Relaxed structures: CsBaIrH6

One point defect at a time was put into CsBaIrH6: Cs vacancy; Ba interstitial. The perfect cell has 72 atoms. Its lattice was held, and the atoms relaxed.

CsBaIrH6 (F-43m), relaxed in PBEsol:
{"group": "F-43m", "cell": {"a": 8.27}, "sites": [["Ba", "4b", 0, 0, 0.5], ["Cs", "4a", 0, 0, 0], ["H", "24g", 0.0467, 0.25, 0.75], ["Ir", "4d", 0.25, 0.25, 0.75]]}

A neutral Cs vacancy in CsBaIrH6 (F-43m), 72-atom cell, spin-polarized, relaxed in PBEsol:
{"group": "F-43m", "cell": {"a": 16.54}, "sites": [["Ba", "4c", 0.25, 0.25, 0.25], ["Ba", "4d", 0.25, 0.25, 0.75], ["Ba", "24f", 0, 0, 0.2395], ["Cs", "4b", 0, 0, 0.5], ["Cs", "24g", 0.0005, 0.25, 0.25], ["H", "48h", 0.023, 0.1219, 0.1219], ["H", "48h", 0.0249, 0.1253, 0.6253], ["H", "48h", 0.1237, 0.1237, 0.2261], ["H", "48h", 0.1253, 0.1253, 0.7282], ["Ir", "16e", 0.1242, 0.1242, 0.1242], ["Ir", "16e", 0.1262, 0.1262, 0.6262]]}

A neutral Ba interstitial in CsBaIrH6 (F-43m), 72-atom cell, spin-polarized, relaxed in PBEsol:
{"group": "F-43m", "cell": {"a": 16.54}, "sites": [["Ba", "4a", 0, 0, 0], ["Ba", "16e", 0.1261, 0.1261, 0.3739], ["Ba", "16e", 0.133, 0.133, 0.867], ["Cs", "16e", 0.1236, 0.1236, 0.6236], ["Cs", "16e", 0.1284, 0.1284, 0.1284], ["H", "24f", 0, 0, 0.1472], ["H", "24f", 0, 0, 0.3494], ["H", "24g", 0.1481, 0.25, 0.75], ["H", "24g", 0.1481, 0.25, 0.25], ["H", "96i", 0.0001, 0.1019, 0.7506], ["Ir", "4c", 0.25, 0.25, 0.25], ["Ir", "4d", 0.25, 0.25, 0.75], ["Ir", "24f", 0, 0, 0.2486]]}
